Relaxed structures from a DFT study of the reaction Si-O + HF → Si-F + H-O of one molecule with one Si-O bond in amorphous SiO2

They can include metastable forms, forms that only their symmetry keeps from distorting, and reference structures, such as a clean host or a free molecule. Many lattices were held, and may come from another functional. Learned potentials proposed many of the starting structures, and made any amorphous part.

A cell of the film with the gas or its products, at a minimum along the reaction's path (1 F, 1 H, 72 O and 36 Si atoms), relaxed in r2SCAN+rVV10:
110
Lattice="11.7281 0.0129 -0.0083 0.0129 11.4017 0.174 -0.0083 0.174 11.5722" pbc="T T T"
O 9.657 1.503 0.122
Si 3.543 1.714 0.08
O 2.478 0.499 0.155
O 4.19 5.107 0.287
Si 2.333 10.283 0.254
O 0.698 7.322 0.366
O 0.752 9.944 0.43
Si 11.516 8.665 0.479
Si 5.41 5.965 0.873
O 9.129 6.498 0.878
O 8.015 10.926 0.898
O 11.367 3.366 1
F 6.666 5.098 1.334
O 3.104 9.48 1.439
O 5.702 9.689 1.439
O 3.807 2.325 1.55
O 10.585 8.543 1.805
Si 7.242 9.914 1.884
Si 9.281 7.581 2.057
O 7.962 8.491 2.066
O 4.895 6.576 2.286
Si 4.377 9.849 2.367
Si 0.024 3.686 2.539
Si 4.422 1.514 2.801
O 6.036 1.684 2.813
O 1.542 3.261 2.84
O 4.119 11.361 2.839
O 11.587 5.288 2.89
O 8.622 1.405 3.306
O 7.19 10.634 3.328
O 9.442 6.737 3.426
O 10.726 2.874 3.453
Si 7.162 0.781 3.567
O 3.717 4.581 3.582
Si 4.696 5.847 3.737
O 4.571 9.036 3.736
Si 2.689 3.405 3.978
O 8.235 3.873 4.012
O 3.624 2.08 4.09
Si 9.294 2.639 4.112
Si 10.772 6.046 4.064
O 6.166 5.497 4.329
O 3.937 6.799 4.789
O 11.534 7.263 4.825
O 6.791 0.79 5.125
Si 7.198 4.525 5.087
Si 4.093 8.367 5.114
O 10.431 4.964 5.237
O 1.898 3.605 5.368
O 2.659 8.994 5.538
O 9.478 2.27 5.676
O 6.307 3.348 5.764
O 9.633 8.866 5.877
O 8.068 5.283 6.249
Si 10.907 7.899 6.193
Si 6.372 1.818 6.285
O 5.153 8.511 6.324
Si 9.652 5.291 6.644
O 9.27 11.223 6.719
O 4.924 1.334 6.781
Si 9.08 1.351 6.95
O 0.405 8.631 6.937
Si 1.826 3.719 6.968
Si 1.999 8.846 7.007
Si 8.863 9.711 7.031
O 10.252 6.719 7.107
O 7.259 9.622 7.201
O 1.716 5.29 7.319
O 7.555 1.683 7.39
O 0.543 2.981 7.606
O 3.144 3.084 7.626
O 2.813 7.613 7.719
Si 5.872 8.94 7.7
O 9.97 4.272 7.846
O 2.304 10.162 7.876
Si 4.175 1.951 8.074
O 10.079 1.684 8.161
Si 10.884 3.055 8.41
O 9.514 9.179 8.416
Si 2.261 6.294 8.454
O 4.897 9.95 8.534
O 6.249 7.709 8.715
O 3.447 0.746 8.86
O 5.37 2.59 8.947
Si 3.438 10.53 8.968
O 3.319 5.497 9.397
O 1.053 6.832 9.38
O 11.106 3.161 10.005
Si 9.292 9.457 9.978
O 8.11 6.28 10.064
Si 7.008 7.49 10.137
O 9.326 11.04 10.235
O 7.419 1.36 10.287
Si 6.073 2.234 10.358
O 2.953 9.967 10.409
O 7.859 8.846 10.471
O 10.765 5.892 10.598
O 3.079 3.138 10.719
Si 3.066 4.758 10.833
Si 0.563 6.33 10.831
O 10.517 8.797 10.773
O 6.374 3.654 11.033
Si 8.581 0.614 11.107
Si 9.246 5.792 11.118
O 4.979 1.327 11.163
O 1.569 5.159 11.316
O 5.949 7.187 11.336
Si 10.315 3.121 11.42
H 7.242 3.807 11.44
O 9.067 4.196 11.412

A cell of the film after the reaction (1 F, 1 H, 72 O and 36 Si atoms), relaxed in r2SCAN+rVV10:
110
Lattice="11.7281 0.0129 -0.0083 0.0129 11.4017 0.174 -0.0083 0.174 11.5722" pbc="T T T"
O 9.657 1.505 0.115
Si 3.546 1.717 0.083
O 2.485 0.499 0.157
O 4.202 5.105 0.283
Si 2.336 10.283 0.261
O 0.692 7.324 0.396
O 0.754 9.947 0.431
Si 11.514 8.671 0.483
Si 5.423 5.96 0.872
O 9.131 6.505 0.868
O 8.014 10.929 0.895
O 11.377 3.352 1.001
F 6.67 5.082 1.337
O 5.696 9.701 1.435
O 3.1 9.483 1.452
O 3.805 2.328 1.554
O 10.571 8.559 1.802
Si 7.237 9.918 1.878
Si 9.274 7.587 2.049
O 7.95 8.492 2.058
O 4.906 6.577 2.282
Si 4.377 9.856 2.372
Si 0.02 3.68 2.541
Si 4.421 1.52 2.807
O 6.035 1.687 2.816
O 4.117 11.366 2.85
O 1.538 3.262 2.853
O 11.576 5.285 2.882
O 8.62 1.401 3.316
O 7.188 10.634 3.325
O 9.435 6.741 3.417
O 10.721 2.871 3.455
Si 7.157 0.779 3.569
O 3.714 4.589 3.574
Si 4.697 5.851 3.733
O 4.582 9.04 3.738
Si 2.689 3.415 3.985
O 8.23 3.873 4.01
O 3.626 2.09 4.096
Si 9.289 2.64 4.117
Si 10.764 6.047 4.054
O 6.164 5.499 4.333
O 3.936 6.803 4.782
O 11.528 7.265 4.813
O 6.776 0.782 5.124
Si 7.193 4.524 5.088
Si 4.099 8.369 5.114
O 10.425 4.966 5.23
O 1.909 3.625 5.379
O 2.668 9.003 5.537
O 9.467 2.279 5.684
O 6.299 3.345 5.758
O 9.635 8.873 5.87
Si 10.905 7.901 6.182
Si 6.356 1.816 6.281
O 8.066 5.276 6.252
O 5.158 8.506 6.326
Si 9.652 5.292 6.64
O 9.264 11.229 6.715
O 4.905 1.337 6.774
O 0.406 8.627 6.925
Si 9.063 1.355 6.952
Si 1.81 3.707 6.98
Si 2.001 8.834 7.002
Si 8.865 9.715 7.028
O 10.247 6.724 7.098
O 7.262 9.621 7.202
O 7.536 1.679 7.388
O 1.666 5.268 7.364
O 0.528 2.94 7.585
O 3.128 3.08 7.643
O 2.808 7.584 7.688
Si 5.878 8.935 7.701
O 9.982 4.278 7.844
O 2.308 10.137 7.891
Si 4.165 1.945 8.076
O 10.047 1.691 8.174
Si 10.879 3.048 8.407
O 9.521 9.185 8.411
Si 2.253 6.289 8.463
O 4.902 9.943 8.537
O 6.257 7.704 8.715
O 3.445 0.735 8.861
O 5.364 2.583 8.943
Si 3.442 10.519 8.976
O 3.322 5.495 9.396
O 1.077 6.867 9.408
O 11.115 3.161 10.001
Si 9.303 9.457 9.974
O 8.127 6.279 10.054
Si 7.021 7.486 10.134
O 9.334 11.038 10.238
O 7.42 1.355 10.279
Si 6.078 2.235 10.35
O 2.964 9.962 10.421
O 7.87 8.844 10.466
O 10.781 5.896 10.599
O 3.078 3.139 10.723
Si 3.073 4.76 10.835
Si 0.575 6.343 10.848
O 10.529 8.796 10.767
O 6.392 3.665 11.002
Si 8.582 0.613 11.102
Si 9.259 5.795 11.113
O 4.986 1.338 11.169
O 1.579 5.168 11.325
O 5.968 7.181 11.337
Si 10.324 3.119 11.416
H 7.254 3.808 11.424
O 9.081 4.199 11.411

A cell of the film with the gas or its products, at a minimum along the reaction's path (1 F, 1 H, 72 O and 36 Si atoms), relaxed in r2SCAN+rVV10:
110
Lattice="11.5768 0.2785 -0.1733 0.2785 11.6497 -0.3982 -0.1733 -0.3982 12.0152" pbc="T T T"
O 3.793 11.709 -0.433
O 2.828 7.25 -0.077
O 5.127 8.731 -0.075
Si 1.219 6.973 0.009
Si 5.288 3.121 0.111
O 0.283 8.312 0.112
Si 11.175 0.368 0.214
Si 0.305 3.044 0.584
Si 3.806 8.274 0.745
O 11.52 1.807 0.841
O 2.884 9.621 0.805
O 10.814 10.883 0.774
O 4.277 4.165 0.854
O 9.374 8.556 0.978
Si 10.833 9.288 0.992
O 1.808 3.333 1.082
O 10.858 4.337 1.107
O 5.765 2.04 1.242
O 1.012 6.278 1.437
Si 3.105 3.766 1.92
O 7.081 7.457 2.006
O 9.365 6.167 2.107
Si 8.683 7.619 2.137
O 4.38 7.652 2.136
Si 10.425 5.021 2.489
O 11.311 9.207 2.567
Si 5.112 1.783 2.73
O 3.669 2.523 2.785
O 2.734 4.986 2.919
Si 5.8 7.858 2.938
H 0.913 10.268 2.947
Si 1.455 5.98 2.951
O 4.85 0.238 3.14
O 5.958 9.438 3.207
F 1.388 11.059 3.151
O 9.756 3.885 3.374
O 0.109 5.294 3.541
O 9.036 8.318 3.571
O 6.131 2.514 3.747
O 1.804 7.328 3.763
Si 10.356 9.185 3.913
Si 5.444 10.788 3.9
O 5.857 6.991 4.309
O 9.893 10.665 4.315
O 9.37 1.649 4.544
Si 9.44 3.251 4.793
O 6.635 11.429 4.764
O 4.271 10.368 4.928
O 11.272 8.485 5.035
Si 6.439 3.273 5.131
O 7.965 3.789 5.194
Si 1.28 7.865 5.207
O 5.47 4.552 5.311
Si 9.551 0.39 5.534
O 2.062 9.201 5.627
Si 5.615 6.131 5.667
O 10.528 3.666 5.942
Si 3.235 10.175 6.146
O 1.549 6.647 6.223
O 6.26 2.19 6.323
O 4.23 6.674 6.309
O 10.905 0.608 6.381
Si 6.712 0.644 6.464
O 8.313 0.423 6.602
O 6.824 6.256 6.752
O 2.421 -0.002 6.917
Si 2.857 6.333 7.109
Si 10.26 3.902 7.543
O 2.842 4.784 7.481
O 9.042 4.934 7.548
O 3.818 9.527 7.53
O 5.908 0.107 7.756
Si 10.879 1.099 7.923
O 3.211 2.305 7.963
Si 7.839 5.888 7.969
O 9.931 2.413 8.132
Si 2.345 0.965 8.196
O 10.609 11.465 8.332
O 2.734 7.278 8.418
O 7.136 9.528 8.385
O 0.792 1.285 8.503
O 11.452 4.513 8.465
O 8.503 7.275 8.491
Si 3.269 3.765 8.648
Si 6.726 11.06 8.703
Si 3.578 8.592 8.841
O 4.722 4.161 9.208
O 7.129 5.073 9.175
O 5.024 8.062 9.326
Si 8.096 8.595 9.31
O 2.934 0.239 9.499
Si 9.533 11.162 9.49
O 7.799 0.155 9.596
O 9.364 9.543 9.708
O 2.203 3.86 9.855
O 5.61 11.151 9.86
Si 0.635 4.168 10.075
O 2.808 9.28 10.091
Si 5.914 4.692 10.156
O 7.267 8.123 10.63
Si 4.013 0.338 10.681
Si 5.725 7.638 10.717
O 0.537 5.612 10.835
O 5.549 6.051 10.948
O 4.338 1.879 10.981
O 0.04 2.973 11.008
O 9.829 0.261 11.175
O 6.233 3.576 11.309
O 1.04 10.722 11.345
Si 2.525 10.12 11.464

A cell of the film with the gas or its products, at a minimum along the reaction's path (1 F, 1 H, 72 O and 36 Si atoms), relaxed in r2SCAN+rVV10:
110
Lattice="11.5768 0.2785 -0.1733 0.2785 11.6497 -0.3982 -0.1733 -0.3982 12.0152" pbc="T T T"
O 2.832 7.258 -0.101
O 5.136 8.73 -0.095
Si 1.222 6.979 -0.012
Si 5.29 3.12 0.087
O 0.283 8.312 0.086
Si 11.185 0.359 0.19
Si 0.305 3.043 0.564
Si 3.813 8.275 0.726
O 11.516 1.805 0.812
O 4.278 4.163 0.831
O 2.902 9.628 0.792
O 10.827 10.886 0.758
O 9.364 8.586 0.944
Si 10.847 9.29 0.984
O 1.813 3.322 1.054
O 10.865 4.335 1.097
O 5.768 2.037 1.215
O 1.027 6.269 1.41
Si 3.106 3.76 1.896
O 7.091 7.461 1.984
O 9.387 6.197 2.067
O 4.39 7.645 2.112
Si 8.694 7.647 2.112
Si 10.429 5.043 2.465
O 11.304 9.138 2.537
Si 5.118 1.783 2.704
O 3.672 2.517 2.759
O 2.734 4.977 2.899
Si 1.463 5.982 2.928
Si 5.808 7.853 2.914
O 4.864 0.238 3.122
O 5.955 9.432 3.192
O 9.736 3.923 3.356
O 0.115 5.301 3.522
O 9.032 8.332 3.558
O 6.139 2.518 3.717
O 1.824 7.322 3.745
Si 10.376 9.188 3.872
Si 5.464 10.79 3.882
O 5.86 6.984 4.284
O 9.898 10.67 4.278
F 0.953 -0.078 4.384
O 9.387 1.664 4.503
O 6.67 11.424 4.734
Si 9.439 3.266 4.766
O 4.297 10.399 4.927
O 11.286 8.512 5.019
Si 6.435 3.271 5.107
O 7.962 3.78 5.188
Si 1.288 7.873 5.177
H 0.667 0.145 5.257
O 5.464 4.547 5.287
Si 9.544 0.395 5.481
Si 5.611 6.128 5.642
O 2.098 9.189 5.615
O 10.534 3.668 5.914
Si 3.258 10.171 6.135
O 1.544 6.653 6.2
O 10.924 0.622 6.327
O 6.246 2.182 6.293
O 4.227 6.671 6.282
Si 6.723 0.645 6.436
O 8.332 0.449 6.573
O 6.819 6.249 6.728
O 2.4 -0.014 6.906
Si 2.851 6.338 7.083
Si 10.262 3.905 7.515
O 2.834 4.789 7.462
O 9.04 4.928 7.519
O 3.845 9.538 7.522
O 5.925 0.1 7.727
Si 10.88 1.101 7.891
O 3.208 2.305 7.936
Si 7.835 5.881 7.942
O 9.932 2.409 8.092
Si 2.348 0.965 8.183
O 10.603 11.454 8.268
O 11.45 4.51 8.444
O 2.74 7.288 8.389
O 7.14 9.522 8.36
O 0.79 1.281 8.474
O 8.501 7.265 8.464
Si 3.265 3.767 8.625
Si 6.736 11.055 8.677
Si 3.592 8.591 8.824
O 7.128 5.062 9.146
O 4.716 4.165 9.187
O 5.034 8.052 9.306
Si 8.103 8.587 9.283
Si 9.547 11.147 9.45
O 2.938 0.24 9.482
O 7.812 0.146 9.567
O 9.378 9.53 9.664
O 2.198 3.847 9.831
O 5.619 11.154 9.831
Si 0.633 4.17 10.056
Si 5.914 4.69 10.133
O 2.824 9.282 10.073
O 7.276 8.123 10.607
Si 4.023 0.338 10.66
Si 5.737 7.635 10.7
O 0.546 5.615 10.81
O 5.562 6.048 10.93
O 4.341 1.88 10.954
O 0.033 2.977 10.989
O 9.861 0.245 11.124
O 6.234 3.573 11.282
O 1.06 10.725 11.326
Si 2.54 10.119 11.448
O 3.636 11.31 11.563

A cell of the film with the gas or its products, at a minimum along the reaction's path (1 F, 1 H, 72 O and 36 Si atoms), relaxed in r2SCAN+rVV10:
110
Lattice="11.5768 0.2785 -0.1733 0.2785 11.6497 -0.3982 -0.1733 -0.3982 12.0152" pbc="T T T"
O 0.412 8.234 -0.186
Si 1.377 6.915 -0.089
O 2.977 7.251 -0.099
O 5.178 8.814 -0.133
Si 5.312 3.129 0.072
Si 11.177 0.331 0.248
Si 0.268 3.034 0.629
Si 3.888 8.336 0.717
O 4.239 4.131 0.783
O 9.509 8.429 0.787
Si 10.984 9.124 0.767
O 2.885 9.636 0.76
O 10.967 10.737 0.763
O 11.509 1.779 0.882
O 10.789 4.325 1.133
O 5.806 2.074 1.221
O 1.76 3.326 1.164
O 1.149 6.234 1.349
Si 3.116 3.753 1.905
O 7.209 7.575 2.024
Si 8.827 7.73 2.107
O 4.499 7.803 2.128
O 11.578 8.684 2.221
O 9.432 6.247 2.316
Si 10.439 5.013 2.551
H 0.913 8.671 2.578
Si 5.163 1.812 2.71
O 3.702 2.515 2.761
O 2.822 4.997 2.901
Si 1.519 5.963 2.894
Si 5.922 7.98 2.942
O 4.931 0.271 3.151
O 9.179 8.714 3.349
O 6.112 9.543 3.277
O 9.779 3.866 3.449
O 0.207 5.235 3.498
F 11.192 10.72 3.482
O 6.172 2.553 3.725
O 1.858 7.31 3.737
Si 5.516 10.865 3.953
Si 10.303 9.553 4.144
O 5.913 7.113 4.314
O 9.314 1.561 4.608
Si 9.414 3.176 4.838
O 11.285 8.545 4.947
O 4.277 10.405 4.888
O 6.6 11.564 4.91
Si 6.39 3.336 5.113
O 9.411 10.529 5.09
O 5.473 4.657 5.166
Si 1.276 7.877 5.16
O 7.947 3.729 5.264
O 2.085 9.211 5.546
Si 5.623 6.203 5.625
Si 9.353 0.446 5.798
O 10.501 3.579 5.995
Si 3.238 10.187 6.102
O 1.538 6.67 6.195
O 5.993 2.344 6.336
O 4.224 6.701 6.277
O 10.787 0.662 6.512
Si 6.557 0.852 6.593
O 6.823 6.249 6.727
O 8.154 0.848 6.83
O 2.388 -0.004 6.879
Si 2.85 6.352 7.081
O 2.843 4.809 7.484
O 3.819 9.541 7.483
Si 10.271 3.909 7.583
O 9.084 4.976 7.554
O 5.8 0.255 7.888
O 3.254 2.3 7.85
Si 7.854 5.915 7.939
Si 10.887 1.16 8.042
Si 2.373 0.979 8.152
O 9.955 2.474 8.293
O 7.146 9.596 8.321
O 2.724 7.306 8.383
O 8.503 7.325 8.41
O 0.833 1.317 8.512
O 11.509 4.5 8.457
O 10.641 11.549 8.493
Si 3.309 3.736 8.59
Si 6.706 11.098 8.738
Si 3.579 8.614 8.798
O 4.747 4.168 9.169
O 7.147 5.115 9.157
Si 8.097 8.636 9.238
O 5.025 8.081 9.268
O 2.993 0.255 9.443
Si 9.503 11.191 9.571
O 7.773 0.184 9.66
O 9.36 9.563 9.682
O 2.253 3.678 9.809
O 5.605 11.072 9.915
O 2.817 9.31 10.049
Si 0.707 4.067 10.052
Si 5.923 4.727 10.128
O 7.276 8.149 10.553
Si 4.031 0.329 10.662
Si 5.738 7.676 10.659
O 0.733 5.521 10.767
O 4.426 1.858 10.928
O 5.546 6.091 10.908
O 0.056 2.944 11.043
O 9.732 0.213 11.325
O 6.242 3.626 11.295
O 1.032 10.763 11.283
Si 2.508 10.143 11.416
O 3.302 -0.298 11.956

A cell of the film after the gas was taken out (72 O and 36 Si atoms), relaxed in r2SCAN+rVV10:
108
Lattice="11.5768 0.2785 -0.1733 0.2785 11.6497 -0.3982 -0.1733 -0.3982 12.0152" pbc="T T T"
O 3.789 11.719 -0.444
O 2.826 7.271 -0.085
O 5.128 8.745 -0.076
Si 1.22 6.975 0.014
Si 5.283 3.124 0.106
O 0.273 8.302 0.122
Si 11.173 0.356 0.229
Si 0.296 3.044 0.589
Si 3.805 8.288 0.743
O 11.517 1.803 0.846
O 2.89 9.641 0.805
O 10.861 10.884 0.828
O 4.266 4.159 0.854
O 9.355 8.594 0.979
Si 10.845 9.282 1.025
O 1.799 3.325 1.093
O 10.846 4.334 1.112
O 5.764 2.041 1.235
O 1.04 6.261 1.436
Si 3.1 3.758 1.924
O 7.079 7.451 2.001
O 9.385 6.199 2.1
Si 8.681 7.645 2.139
O 4.377 7.658 2.131
Si 10.421 5.036 2.489
O 11.295 9.113 2.58
Si 5.115 1.78 2.723
O 3.664 2.506 2.779
O 2.736 4.97 2.935
Si 5.799 7.851 2.932
Si 1.462 5.973 2.957
O 4.857 0.232 3.136
O 5.961 9.43 3.207
O 9.737 3.909 3.379
O 0.112 5.287 3.541
O 9.004 8.333 3.588
O 6.13 2.513 3.742
O 1.814 7.311 3.78
Si 10.355 9.173 3.91
Si 5.457 10.783 3.897
O 5.846 6.982 4.303
O 9.915 10.67 4.298
O 9.396 1.655 4.544
Si 9.441 3.258 4.795
O 6.648 11.421 4.76
O 4.272 10.378 4.919
Si 6.435 3.267 5.131
O 11.26 8.482 5.054
O 7.962 3.775 5.205
Si 1.27 7.878 5.203
O 5.466 4.545 5.311
Si 9.559 0.386 5.527
O 2.05 9.232 5.588
Si 5.61 6.126 5.664
O 10.531 3.674 5.942
Si 3.234 10.175 6.137
O 1.547 6.684 6.246
O 6.25 2.178 6.317
O 4.227 6.668 6.311
O 10.91 0.597 6.386
Si 6.717 0.638 6.46
O 8.32 0.426 6.594
O 6.821 6.253 6.746
O 2.428 0.004 6.905
Si 2.854 6.337 7.115
Si 10.259 3.903 7.543
O 2.823 4.785 7.476
O 9.033 4.923 7.548
O 3.802 9.514 7.518
O 5.916 0.098 7.752
Si 10.887 1.1 7.926
O 3.218 2.31 7.952
Si 7.833 5.885 7.965
O 9.935 2.411 8.128
Si 2.353 0.97 8.186
O 2.75 7.263 8.439
O 7.14 9.525 8.381
O 10.626 11.476 8.355
O 0.801 1.29 8.495
O 11.445 4.516 8.471
O 8.502 7.269 8.484
Si 3.261 3.769 8.642
Si 6.733 11.056 8.701
Si 3.579 8.591 8.842
O 4.71 4.176 9.204
O 7.12 5.078 9.174
O 5.031 8.084 9.326
Si 8.101 8.589 9.304
O 2.947 0.237 9.483
Si 9.538 11.153 9.497
O 7.807 0.15 9.591
O 9.372 9.533 9.694
O 2.197 3.846 9.851
O 5.617 11.152 9.858
Si 0.632 4.167 10.079
O 2.805 9.288 10.084
Si 5.903 4.703 10.155
O 7.271 8.123 10.627
Si 4.019 0.341 10.671
Si 5.727 7.649 10.717
O 0.543 5.609 10.839
O 5.539 6.063 10.944
O 4.341 1.882 10.971
O 0.035 2.971 11.013
O 9.809 0.228 11.206
O 6.223 3.589 11.308
O 1.038 10.729 11.337
Si 2.522 10.128 11.456

A cell of the film with the gas or its products, at a minimum along the reaction's path (1 F, 1 H, 72 O and 36 Si atoms), relaxed in r2SCAN+rVV10:
110
Lattice="11.7281 0.0129 -0.0083 0.0129 11.4017 0.174 -0.0083 0.174 11.5722" pbc="T T T"
O 2.475 0.526 0.316
Si 3.415 1.832 0.265
Si 11.48 8.781 0.268
Si 2.366 10.315 0.296
O 3.649 5.283 0.416
Si 5.253 5.378 0.531
O 0.799 9.964 0.551
O 8.803 6.444 0.86
O 7.86 11.136 0.96
O 11.379 3.277 1.071
O 3.231 9.476 1.393
O 10.881 8.024 1.581
O 5.87 9.426 1.57
O 3.878 2.463 1.694
Si 9.382 7.481 1.965
Si 7.355 9.961 1.953
O 5.487 5.639 2.112
O 8.376 8.73 2.064
Si 4.495 9.853 2.33
O 4.421 11.44 2.491
Si 0.098 3.66 2.574
Si 4.55 1.527 2.839
O 1.638 3.253 2.8
O 11.674 5.262 2.932
O 6.134 1.771 3.074
O 8.745 1.36 3.389
O 9.501 6.669 3.362
O 7.206 10.662 3.406
O 10.857 2.842 3.534
Si 7.273 0.788 3.718
Si 4.951 5.558 3.655
O 3.848 4.393 3.822
O 4.474 9.32 3.84
Si 2.737 3.235 3.997
O 3.604 1.851 4.113
Si 10.829 6.046 4.072
Si 9.452 2.563 4.221
O 8.368 3.775 4.204
O 4.219 6.858 4.263
O 6.307 5.394 4.505
O 11.524 7.306 4.837
Si 4.145 8.276 5.014
O 7.038 0.758 5.309
O 1.844 3.332 5.336
Si 7.33 4.444 5.271
O 10.519 4.982 5.271
O 2.665 8.627 5.581
O 9.747 2.136 5.748
O 6.461 3.27 5.958
O 9.64 8.838 6.014
Si 10.952 7.902 6.245
O 5.15 8.401 6.291
O 8.188 5.255 6.394
Si 6.668 1.774 6.504
Si 9.782 5.274 6.705
Si 2.061 3.674 6.885
O 2.2 5.287 6.949
O 9.385 11.158 6.922
O 0.441 8.658 6.985
O 5.312 1.236 7.145
Si 9.371 1.309 7.083
Si 2.051 8.794 7.068
O 10.343 6.71 7.167
O 7.244 9.58 7.214
Si 8.863 9.671 7.164
F 5.118 5.565 7.311
O 3.383 2.982 7.445
O 7.89 1.757 7.571
Si 5.84 8.903 7.663
O 0.837 3.185 7.807
H 5.57 6.228 7.818
O 2.429 10.201 7.774
O 10.126 4.207 7.853
O 2.754 7.644 8
O 10.474 1.639 8.207
Si 4.382 2.01 8.211
Si 2.261 6.141 8.308
Si 11.12 3.096 8.481
O 4.91 9.901 8.549
O 9.371 9.157 8.621
O 6.158 7.602 8.651
O 3.576 0.796 8.925
O 0.742 6.265 8.863
Si 3.479 10.584 8.959
O 5.346 2.92 9.159
O 3.089 5.351 9.456
O 7.917 6.115 10.005
O 11.225 3.267 10.076
Si 6.848 7.337 10.127
Si 8.905 9.632 10.089
O 8.514 11.21 10.068
Si 0.289 6.423 10.394
O 2.907 10.076 10.392
O 10.453 6.184 10.464
O 7.62 8.719 10.543
O 7.339 2.035 10.743
Si 5.901 2.741 10.675
Si 2.632 4.81 10.927
O 0.583 7.914 10.929
O 2.694 3.19 10.984
Si 8.351 0.848 11.142
Si 9.056 5.742 11.099
O 10.146 9.484 11.091
O 5.778 6.834 11.235
O 4.872 1.625 11.258
O 1.154 5.365 11.267
Si 10.365 3.096 11.438
O 9.132 4.168 11.438
O 9.739 1.6 11.536
O 5.888 4.166 11.484

A cell of the film after the reaction (1 F, 1 H, 72 O and 36 Si atoms), relaxed in r2SCAN+rVV10:
110
Lattice="11.7281 0.0129 -0.0083 0.0129 11.4017 0.174 -0.0083 0.174 11.5722" pbc="T T T"
O 9.876 1.298 0.073
Si 10.648 2.726 0.054
O 5.803 3.923 0.109
O 2.349 0.581 0.165
Si 3.338 1.861 0.194
Si 11.337 8.775 0.232
O 3.662 5.417 0.318
Si 5.264 5.409 0.517
O 0.678 9.96 0.477
O 9.663 3.893 0.633
O 8.616 6.341 0.72
O 8.011 10.988 1.016
O 0.185 2.875 1.068
O 3.161 9.5 1.144
O 5.786 9.531 1.419
O 10.664 8.015 1.512
O 3.705 2.427 1.675
Si 9.201 7.352 1.865
Si 7.283 9.886 1.941
O 5.416 5.77 2.096
O 8.133 8.532 2.08
Si 4.374 9.845 2.156
O 4.198 11.394 2.482
Si 0.205 3.558 2.556
Si 4.461 1.484 2.762
O 11.659 5.183 2.782
O 6.07 1.67 2.863
O 1.678 3.282 3.087
O 9.406 6.468 3.208
O 8.66 1.303 3.334
O 10.781 2.788 3.348
O 7.112 10.591 3.396
Si 7.176 0.747 3.638
O 4.354 9.152 3.596
Si 4.955 5.599 3.659
O 3.981 4.333 3.88
Si 10.79 5.973 3.912
O 3.696 1.812 4.147
Si 9.403 2.531 4.094
O 8.335 3.759 4.079
Si 2.857 3.208 4.17
O 4.112 6.789 4.354
O 6.363 5.513 4.453
O 11.358 7.332 4.637
Si 4.016 8.297 4.907
O 6.87 0.822 5.218
Si 7.358 4.48 5.161
O 10.576 4.932 5.158
O 2.546 8.732 5.445
O 9.741 2.149 5.628
O 2.064 3.228 5.565
O 6.412 3.364 5.851
O 9.45 8.828 5.931
Si 10.812 7.942 6.056
O 5.016 8.524 6.166
O 8.258 5.196 6.311
Si 6.599 1.867 6.416
Si 9.857 5.245 6.598
O 0.275 8.785 6.746
O 9.279 11.192 6.808
Si 1.874 8.945 6.906
Si 9.34 1.346 6.973
O 2.073 5.372 6.967
O 10.349 6.717 7.013
O 5.248 1.423 7.132
Si 2.121 3.75 7.067
O 7.099 9.65 7.147
Si 8.72 9.716 7.079
O 7.864 1.842 7.435
Si 5.63 9.079 7.553
O 2.215 10.376 7.599
O 3.515 3.334 7.735
O 10.23 4.232 7.787
O 2.52 7.805 7.891
O 0.91 3.173 7.963
O 10.457 1.657 8.096
Si 4.423 2.15 8.308
Si 2.087 6.305 8.282
O 4.706 10.189 8.287
Si 11.122 3.08 8.496
O 9.227 9.257 8.551
O 5.723 7.921 8.702
Si 3.273 10.772 8.783
O 3.443 0.97 8.856
O 0.584 6.329 8.866
F 7.847 6.774 9.222
O 5.517 2.874 9.282
O 3.005 5.577 9.408
H 7.941 5.027 9.468
Si 6.674 7.588 9.961
Si 8.801 9.73 10.03
O 11.117 3.204 10.104
O 8.489 11.326 10.077
O 2.687 10.187 10.185
O 8.115 4.587 10.308
Si 0.164 6.367 10.416
O 10.352 6.001 10.511
O 7.469 8.896 10.514
Si 5.941 2.702 10.845
O 2.784 3.286 10.873
Si 2.638 4.908 10.854
O 0.437 7.853 10.965
O 10.05 9.489 10.998
O 7.368 2.013 11.093
O 5.953 6.709 11.107
O 1.121 5.334 11.227
Si 8.425 0.818 11.27
O 4.824 1.592 11.295
Si 9.139 5.319 11.325
Si 2.214 10.541 11.705
